Relaxed surfaces of Rb2Pt2Pb2O7 (P-1)

Miller indices refer to the conventional cell with roughly a = 6.3 Å, b = 7.2 Å, c = 10.2 Å, alpha = 102.0°, beta = 98.9°, gamma = 90.0°. A slab's termination, or an adsorbate's site, needn't be the most stable one. Unless it was free, the lattice is the bulk crystal's, which may come from another functional.

A (010) slab (28 O, 8 Pb, 8 Pt and 8 Rb atoms), relaxed in r2SCAN:
52
Lattice="6.3853 0 0 1.5917 9.8926 0 0 0 27.8634" pbc="T T F"
Pb 3.207 9.603 7.851
Rb 3.146 4.155 8.043
Rb 6.357 3.684 8.34
O 6.393 6.842 8.386
O 3.196 6.985 8.372
O 1.737 1.745 8.873
O 4.743 9.022 9.35
O 1.659 9.037 9.363
Pb 4.782 0.602 9.537
Pt 1.593 7.073 9.613
Pt 4.803 7.06 9.61
O 4.78 5.047 10.057
O 1.602 5.059 10.064
O 6.388 7.06 10.938
Pb 1.653 1.519 11.047
O 3.199 7.079 10.95
O 6.368 3.05 11.427
Pt 6.395 5.043 11.364
Pt 3.188 5.056 11.376
O 3.225 3.072 11.524
O 4.735 0.447 11.689
O 4.799 5.131 12.618
O 1.591 5.207 12.617
Pb 4.825 2.273 12.835
Rb 4.811 8.301 12.908
Rb 1.582 8.354 12.869
Pb 1.578 1.128 15.028
Rb 6.413 4.94 14.994
Rb 3.184 4.993 14.955
O 6.404 8.087 15.246
O 3.196 8.163 15.246
O 1.668 2.955 16.174
O 3.178 0.329 16.339
O 6.42 0.351 16.437
Pt 4.806 8.238 16.487
Pt 1.599 8.251 16.5
Pb 4.75 1.882 16.816
O 1.607 6.234 16.925
O 4.795 6.215 16.913
O 3.214 8.247 17.806
O 6.393 8.235 17.8
Pb 1.621 2.799 18.326
Pt 3.191 6.234 18.253
Pt 6.402 6.221 18.251
O 3.252 4.272 18.514
O 6.336 4.257 18.5
O 4.666 1.657 18.99
O 4.799 6.309 19.492
O 1.601 6.452 19.477
Rb 1.637 9.609 19.523
Rb 4.849 9.139 19.821
Pb 4.788 3.691 20.013
